Relaxed surfaces of Ba3Mn2O8 (R-3m)

Miller indices refer to the conventional cell with roughly a = 5.7 Å, c = 21.4 Å. A slab's termination, or an adsorbate's site, needn't be the most stable one. Unless it was free, the lattice is the bulk crystal's, which may come from another functional.

A (10-10) slab (15 Ba, 10 Mn and 40 O atoms, net moment 4 μB), relaxed in r2SCAN+U with the first 19 atoms held:
65
Lattice="5.7184 0 0 0 21.4421 0 0 0 23.9956" pbc="T T F"
O 0 2.164 10.405
O 1.48 16.459 11.143
O 4.238 16.459 11.143
O 1.379 4.983 11.202
O 4.339 4.983 11.202
O 2.859 19.278 11.94
Mn 0 1.581 11.998
Mn 0 5.566 11.998
O 0 7.24 11.998
Ba 0 9.858 11.998
Ba 0 14.295 11.998
Ba 0 18.732 11.998
O 0 21.349 11.998
O 2.859 9.311 12.056
O 1.379 2.164 12.794
O 4.339 2.164 12.794
O 1.48 12.131 12.852
O 4.238 12.131 12.852
O 0 4.983 13.59
O 1.368 12.232 7.989
O 4.364 12.218 7.984
O 0.083 7.01 8.557
O 3.131 4.391 8.675
Ba 5.591 4.565 8.675
Mn 0.003 12.679 8.701
Mn 0.02 8.69 8.801
O 2.853 16.355 8.787
Ba 0.006 16.776 8.864
O 5.712 14.311 9.018
Ba 5.703 21.25 9.194
O 4.334 9.186 9.545
O 1.392 9.241 9.563
O 1.407 19.223 9.602
O 4.302 19.214 9.601
Ba 2.832 7.018 10.03
O 2.868 21.434 10.023
Ba 2.865 11.615 10.156
O 0.004 11.995 10.25
Mn 2.857 19.732 10.321
Ba 2.842 2.734 10.417
Mn 2.86 15.81 10.366
O 2.858 14.159 10.539
O 2.864 14.431 13.452
Ba 2.859 4.41 13.564
Mn 2.859 12.782 13.629
Mn 2.858 8.858 13.676
O 5.715 16.608 13.755
Ba 2.863 16.976 13.86
Ba 2.87 0.195 14.043
O 2.851 7.155 13.962
O 1.412 9.371 14.399
O 4.304 9.365 14.402
O 1.408 19.385 14.518
O 4.309 19.37 14.517
Ba 0.004 7.342 14.804
O 0.02 14.265 14.938
Ba 5.709 11.808 15.132
Mn 5.716 19.982 15.102
O 2.872 12.238 15.207
Ba 5.711 2.638 15.286
O 2.875 2.723 15.296
Mn 0.001 15.891 15.291
O 5.694 0.212 15.381
O 1.357 16.339 16.015
O 4.349 16.302 16.011

A (10-10) slab (15 Ba, 10 Mn and 40 O atoms), relaxed in r2SCAN+U with the first 19 atoms held:
65
Lattice="5.7184 0 0 0 21.4421 0 0 0 23.9956" pbc="T T F"
O 0 2.164 9.154
O 1.48 16.459 9.892
O 4.238 16.459 9.892
O 1.379 4.983 9.95
O 4.339 4.983 9.95
Mn 0 1.581 10.746
Mn 0 5.566 10.746
O 0 7.24 10.746
Ba 0 9.858 10.746
Ba 0 14.295 10.746
Ba 0 18.732 10.746
O 2.859 19.278 10.688
O 0 21.349 10.746
O 2.859 9.311 10.805
O 1.379 2.164 11.543
O 4.339 2.164 11.543
O 1.48 12.131 11.601
O 4.238 12.131 11.601
O 0 4.983 12.339
O 1.357 12.216 6.735
O 4.356 12.23 6.73
O 0.16 7.025 7.311
O 3.164 4.359 7.398
Ba 5.587 4.568 7.415
Mn 5.717 12.682 7.447
Mn 0.038 8.702 7.547
O 2.86 16.357 7.536
Ba 0 16.782 7.615
O 0.007 14.315 7.755
Ba 5.704 21.258 7.945
O 4.335 9.172 8.278
O 1.39 9.271 8.337
O 1.407 19.225 8.345
O 4.3 19.217 8.34
Ba 2.816 7.048 8.816
O 2.866 21.433 8.787
Ba 2.865 11.613 8.901
O 5.708 12.005 8.997
Mn 2.859 15.811 9.113
Mn 2.857 19.729 9.066
Ba 2.846 2.744 9.159
O 2.859 14.161 9.286
O 2.859 14.429 12.207
Ba 2.845 4.403 12.331
Mn 2.857 8.86 12.427
Mn 2.859 12.779 12.38
O 5.717 16.585 12.495
Ba 2.863 16.976 12.591
Ba 2.819 0.1 12.675
O 2.864 7.157 12.706
O 1.407 9.365 13.148
O 4.3 9.372 13.153
O 1.389 19.323 13.159
O 4.333 19.412 13.213
Ba 5.705 7.332 13.547
O 0 14.275 13.738
Ba 0 11.808 13.876
Mn 0.034 19.888 13.946
O 2.858 12.232 13.957
Mn 0.001 15.907 14.046
Ba 5.585 2.58 14.076
O 3.162 2.786 14.094
O 0.145 0.122 14.182
O 1.361 16.368 14.759
O 4.359 16.365 14.761

A (10-10) slab with OH added as an adsorbate (15 Ba, 1 H, 10 Mn and 41 O atoms, net moment 1 μB), relaxed in r2SCAN+U with the first 24 atoms held:
67
Lattice="5.7184 0 0 0 21.4421 0 0 0 23.9956" pbc="T T F"
O 1.357 12.216 6.737
O 4.356 12.23 6.732
O 0.16 7.025 7.313
O 3.164 4.359 7.401
Ba 5.587 4.568 7.418
Mn 5.717 12.682 7.449
Mn 0.038 8.702 7.549
O 2.86 16.357 7.539
Ba 0 16.782 7.618
O 0.007 14.315 7.758
Ba 5.704 21.258 7.947
O 4.335 9.172 8.281
O 1.39 9.271 8.34
O 1.407 19.225 8.348
O 4.3 19.217 8.343
Ba 2.816 7.048 8.819
O 2.866 21.433 8.79
Ba 2.865 11.613 8.903
O 5.708 12.005 9
Mn 2.859 15.811 9.116
Mn 2.857 19.729 9.068
O 0 2.164 9.156
Ba 2.846 2.744 9.162
O 2.859 14.161 9.288
O 1.474 16.447 9.911
O 4.251 16.444 9.893
O 1.341 4.977 10.03
O 4.319 5.031 10.104
O 0.042 21.311 10.574
O 2.874 19.394 10.698
Mn -0.001 1.534 10.758
Ba 0.003 9.831 10.778
Ba 5.708 14.215 10.756
Ba 5.694 18.576 10.812
Mn 0 5.482 10.91
O 2.885 8.744 11.009
O 0.049 7.14 11.129
O 4.317 2.03 11.525
O 1.341 2.082 11.607
O 1.495 11.975 11.604
O 4.264 11.956 11.602
O 2.927 14.282 12.182
Ba 2.841 4.298 12.449
Mn 2.884 12.631 12.38
O 0.002 4.851 12.529
O 5.626 16.416 12.534
Ba 2.83 16.858 12.647
Ba 2.8 0.001 12.691
Mn 2.873 8.611 12.675
O 1.337 19.179 13.1
O 2.872 6.977 13.225
O 4.385 19.267 13.227
O 1.425 9.263 13.271
O 4.319 9.258 13.28
Ba 0.012 7.196 13.775
O 0.152 14.126 13.787
Ba 0.021 11.632 13.927
O 2.9 12.123 13.961
Mn 0.053 19.702 14.03
Ba 5.584 2.413 14.117
O 3.165 2.567 14.108
Mn 5.663 15.741 14.081
O 0.182 21.383 14.051
O 4.237 16.021 14.754
O 1.21 16.403 14.836
H 0.553 18.132 15.584
O 0.218 19.051 15.636

A (10-10) slab with O added as an adsorbate (15 Ba, 10 Mn and 41 O atoms), relaxed in r2SCAN+U with the first 24 atoms held:
66
Lattice="5.7184 0 0 0 21.4421 0 0 0 23.9956" pbc="T T F"
O 1.357 12.216 6.737
O 4.356 12.23 6.732
O 0.16 7.025 7.313
O 3.164 4.359 7.401
Ba 5.587 4.568 7.418
Mn 5.717 12.682 7.449
Mn 0.038 8.702 7.549
O 2.86 16.357 7.539
Ba 0 16.782 7.618
O 0.007 14.315 7.758
Ba 5.704 21.258 7.947
O 4.335 9.172 8.281
O 1.39 9.271 8.34
O 1.407 19.225 8.348
O 4.3 19.217 8.343
Ba 2.816 7.048 8.819
O 2.866 21.433 8.79
Ba 2.865 11.613 8.903
O 5.708 12.005 9
Mn 2.859 15.811 9.116
Mn 2.857 19.729 9.068
O 0 2.164 9.156
Ba 2.846 2.744 9.162
O 2.859 14.161 9.288
O 1.47 16.453 9.9
O 4.249 16.452 9.899
O 1.4 4.966 10.036
O 4.375 5.066 10.028
O 0.023 21.316 10.603
O 2.865 19.386 10.697
Mn 5.704 1.545 10.767
Ba 0.011 9.837 10.773
Ba 0.002 14.21 10.771
Ba 5.71 18.533 10.817
Mn 0.039 5.502 10.874
O 2.944 8.793 10.982
O 0.122 7.154 11.1
O 4.317 2.048 11.563
O 1.341 2.077 11.597
O 1.491 11.971 11.6
O 4.256 11.963 11.604
O 2.882 14.283 12.181
Ba 2.883 4.378 12.413
Mn 2.875 12.631 12.382
O 0 4.858 12.481
O 5.701 16.424 12.546
Mn 2.922 8.629 12.646
Ba 2.802 21.375 12.563
Ba 2.869 16.837 12.675
O 2.922 6.985 13.149
O 1.395 19.142 13.174
O 1.469 9.257 13.255
O 4.374 9.251 13.273
O 4.343 19.282 13.251
O 0.024 14.092 13.723
Ba 0.081 7.178 13.78
Ba 0.028 11.609 13.931
O 2.872 12.121 13.962
Mn 0.059 19.773 13.953
O 0.223 0.002 14.129
O 2.835 2.445 14.114
Ba 0.114 2.512 14.146
Mn 5.717 15.71 14.083
O 2.302 3.668 14.787
O 4.348 16.127 14.805
O 1.354 16.172 14.803

A (10-10) slab with O added as an adsorbate (15 Ba, 10 Mn and 41 O atoms, net moment 1.7 μB), relaxed in r2SCAN+U with the first 24 atoms held:
66
Lattice="5.7184 0 0 0 21.4421 0 0 0 23.9956" pbc="T T F"
O 1.357 12.216 6.737
O 4.356 12.23 6.732
O 0.16 7.025 7.313
O 3.164 4.359 7.401
Ba 5.587 4.568 7.418
Mn 5.717 12.682 7.449
Mn 0.038 8.702 7.549
O 2.86 16.357 7.539
Ba 0 16.782 7.618
O 0.007 14.315 7.758
Ba 5.704 21.258 7.947
O 4.335 9.172 8.281
O 1.39 9.271 8.34
O 1.407 19.225 8.348
O 4.3 19.217 8.343
Ba 2.816 7.048 8.819
O 2.866 21.433 8.79
Ba 2.865 11.613 8.903
O 5.708 12.005 9
Mn 2.859 15.811 9.116
Mn 2.857 19.729 9.068
O 0 2.164 9.156
Ba 2.846 2.744 9.162
O 2.859 14.161 9.288
O 1.472 16.442 9.891
O 4.248 16.44 9.888
O 1.336 4.985 10.02
O 4.315 5.04 10.096
O 0.025 21.309 10.549
O 2.861 19.391 10.699
Mn 5.717 1.53 10.758
Ba 5.712 9.82 10.771
Ba 0.001 14.219 10.768
Ba 5.715 18.591 10.848
Mn 5.715 5.484 10.903
O 2.881 8.751 11.005
O 0.045 7.144 11.129
O 4.317 2.049 11.511
O 1.35 2.082 11.586
O 1.486 11.957 11.592
O 4.233 11.96 11.595
O 2.855 14.274 12.171
Ba 2.835 4.29 12.442
Mn 2.859 12.631 12.374
O 5.716 4.853 12.521
O 5.705 16.426 12.56
Ba 2.828 0.012 12.695
Mn 2.865 8.609 12.67
Ba 2.855 16.883 12.75
O 2.867 6.977 13.217
O 1.335 19.199 13.203
O 4.38 19.231 13.208
O 1.415 9.258 13.265
O 4.31 9.259 13.279
O 5.715 14.04 13.61
O 0.049 0.001 13.779
Ba 0.003 7.188 13.77
Ba 0.001 11.594 13.931
O 2.857 12.116 13.949
Mn 0.004 19.761 14.046
Ba 5.579 2.429 14.122
O 3.146 2.573 14.107
Mn 5.709 15.642 14.061
O 1.354 16.028 14.8
O 4.342 16.016 14.8
O 0.016 19.473 15.594

A (10-10) slab with O2H added as an adsorbate (15 Ba, 1 H, 10 Mn and 42 O atoms, net moment 1 μB), relaxed in r2SCAN+U with the first 24 atoms held:
68
Lattice="5.7184 0 0 0 21.4421 0 0 0 23.9956" pbc="T T F"
O 1.357 12.216 6.737
O 4.356 12.23 6.732
O 0.16 7.025 7.313
O 3.164 4.359 7.401
Ba 5.587 4.568 7.418
Mn 5.717 12.682 7.449
Mn 0.038 8.702 7.549
O 2.86 16.357 7.539
Ba 0 16.782 7.618
O 0.007 14.315 7.758
Ba 5.704 21.258 7.947
O 4.335 9.172 8.281
O 1.39 9.271 8.34
O 1.407 19.225 8.348
O 4.3 19.217 8.343
Ba 2.816 7.048 8.819
O 2.866 21.433 8.79
Ba 2.865 11.613 8.903
O 5.708 12.005 9
Mn 2.859 15.811 9.116
Mn 2.857 19.729 9.068
O 0 2.164 9.156
Ba 2.846 2.744 9.162
O 2.859 14.161 9.288
O 4.248 16.449 9.902
O 1.47 16.451 9.902
O 1.337 4.976 10.024
O 4.313 5.032 10.099
O 0.021 21.311 10.584
O 2.864 19.406 10.702
Mn 0.001 1.533 10.757
Ba 5.711 9.837 10.773
Ba 0.001 14.212 10.763
Ba 5.714 18.549 10.823
Mn 5.714 5.485 10.902
O 2.879 8.724 11.01
O 0.044 7.139 11.126
O 4.324 2.049 11.527
O 1.347 2.075 11.603
O 1.479 11.942 11.592
O 4.237 11.944 11.594
O 2.856 14.265 12.176
Ba 2.833 4.317 12.436
Mn 2.857 12.615 12.376
O 5.716 4.852 12.522
O 5.71 16.431 12.552
Ba 2.845 0.014 12.679
Mn 2.863 8.599 12.675
Ba 2.86 16.826 12.689
O 2.864 6.965 13.229
O 1.347 19.207 13.19
O 4.381 19.262 13.223
O 1.413 9.245 13.269
O 4.306 9.247 13.284
O 0.001 14.062 13.642
Ba 0 7.193 13.778
Ba 5.718 11.61 13.924
O 2.856 12.102 13.956
Mn 0.03 19.747 14.036
O 0.037 21.433 14.034
Ba 5.577 2.475 14.075
O 3.15 2.594 14.116
Mn 5.716 15.67 14.067
O 1.365 16.07 14.793
O 4.347 16.063 14.795
O 5.613 19.092 15.673
O 1.116 19.553 16.283
H 0.781 20.289 16.818

A (10-10) slab with O2H added as an adsorbate (15 Ba, 1 H, 10 Mn and 42 O atoms, net moment 1 μB), relaxed in r2SCAN+U with the first 24 atoms held:
68
Lattice="5.7184 0 0 0 21.4421 0 0 0 23.9956" pbc="T T F"
O 1.357 12.216 6.737
O 4.356 12.23 6.732
O 0.16 7.025 7.313
O 3.164 4.359 7.401
Ba 5.587 4.568 7.418
Mn 5.717 12.682 7.449
Mn 0.038 8.702 7.549
O 2.86 16.357 7.539
Ba 0 16.782 7.618
O 0.007 14.315 7.758
Ba 5.704 21.258 7.947
O 4.335 9.172 8.281
O 1.39 9.271 8.34
O 1.407 19.225 8.348
O 4.3 19.217 8.343
Ba 2.816 7.048 8.819
O 2.866 21.433 8.79
Ba 2.865 11.613 8.903
O 5.708 12.005 9
Mn 2.859 15.811 9.116
Mn 2.857 19.729 9.068
O 0 2.164 9.156
Ba 2.846 2.744 9.162
O 2.859 14.161 9.288
O 1.475 16.446 9.91
O 4.249 16.445 9.899
O 1.338 4.978 10.026
O 4.316 5.031 10.104
O 0.065 21.314 10.578
O 2.864 19.393 10.697
Mn 0 1.536 10.759
Ba 0.002 9.832 10.777
Ba 5.716 14.215 10.761
Ba 5.703 18.58 10.816
Mn 5.717 5.482 10.908
O 2.885 8.745 11.01
O 0.047 7.14 11.128
O 4.313 2.021 11.525
O 1.335 2.097 11.609
O 1.499 11.974 11.601
O 4.266 11.956 11.604
O 2.929 14.284 12.177
Ba 2.838 4.302 12.447
Mn 2.886 12.634 12.38
O 5.717 4.852 12.527
O 5.666 16.428 12.55
Ba 2.868 16.857 12.643
Ba 2.774 0.005 12.685
Mn 2.872 8.612 12.676
O 1.331 19.128 13.137
O 2.87 6.979 13.225
O 4.389 19.346 13.173
O 1.423 9.264 13.27
O 4.317 9.26 13.282
O 0.137 14.114 13.743
Ba 0.01 7.197 13.775
Ba 0.024 11.626 13.927
O 2.897 12.128 13.961
Mn 0.054 19.714 14.036
Ba 5.576 2.418 14.121
O 3.164 2.57 14.103
Mn 5.706 15.726 14.085
O 0.234 21.385 14.105
O 4.294 16.022 14.772
O 1.309 16.298 14.833
O 5.55 18.885 15.573
H 1.314 17.797 15.844
O 1.114 18.712 16.164

A (10-10) slab (15 Ba, 10 Mn and 40 O atoms), relaxed in r2SCAN+U with the first 24 atoms held:
65
Lattice="5.7184 0 0 0 21.4421 0 0 0 23.9956" pbc="T T F"
O 1.357 12.216 6.737
O 4.356 12.23 6.732
O 0.16 7.025 7.313
O 3.164 4.359 7.401
Ba 5.587 4.568 7.418
Mn 5.717 12.682 7.449
Mn 0.038 8.702 7.549
O 2.86 16.357 7.539
Ba 0 16.782 7.618
O 0.007 14.315 7.758
Ba 5.704 21.258 7.947
O 4.335 9.172 8.281
O 1.39 9.271 8.34
O 1.407 19.225 8.348
O 4.3 19.217 8.343
Ba 2.816 7.048 8.819
O 2.866 21.433 8.79
Ba 2.865 11.613 8.903
O 5.708 12.005 9
Mn 2.859 15.811 9.116
Mn 2.857 19.729 9.068
O 0 2.164 9.156
Ba 2.846 2.744 9.162
O 2.859 14.161 9.288
O 4.25 16.448 9.899
O 1.471 16.451 9.903
O 1.337 4.977 10.02
O 4.315 5.03 10.098
O 0.049 21.311 10.592
O 2.865 19.4 10.699
Mn 5.718 1.536 10.759
Ba 5.713 9.836 10.773
Ba 0.001 14.215 10.766
Ba 5.71 18.556 10.815
Mn 5.715 5.484 10.901
O 2.88 8.739 11.009
O 0.043 7.141 11.121
O 4.318 2.032 11.529
O 1.34 2.09 11.605
O 1.48 11.954 11.598
O 4.244 11.958 11.601
O 2.859 14.275 12.183
Ba 2.836 4.313 12.44
Mn 2.86 12.624 12.38
O 5.716 4.855 12.52
O 5.691 16.426 12.541
Ba 2.795 0.006 12.671
Mn 2.864 8.608 12.674
Ba 2.864 16.852 12.663
O 2.865 6.974 13.225
O 1.384 19.15 13.192
O 1.414 9.255 13.269
O 4.308 9.256 13.283
O 4.327 19.27 13.252
O 0.015 14.093 13.717
Ba 0.002 7.195 13.77
Ba 0 11.621 13.924
O 2.864 12.113 13.961
Mn 0.036 19.758 13.963
Ba 5.582 2.457 14.109
O 3.158 2.597 14.112
Mn 5.709 15.714 14.077
O 0.175 21.431 14.163
O 4.34 16.129 14.8
O 1.346 16.175 14.796
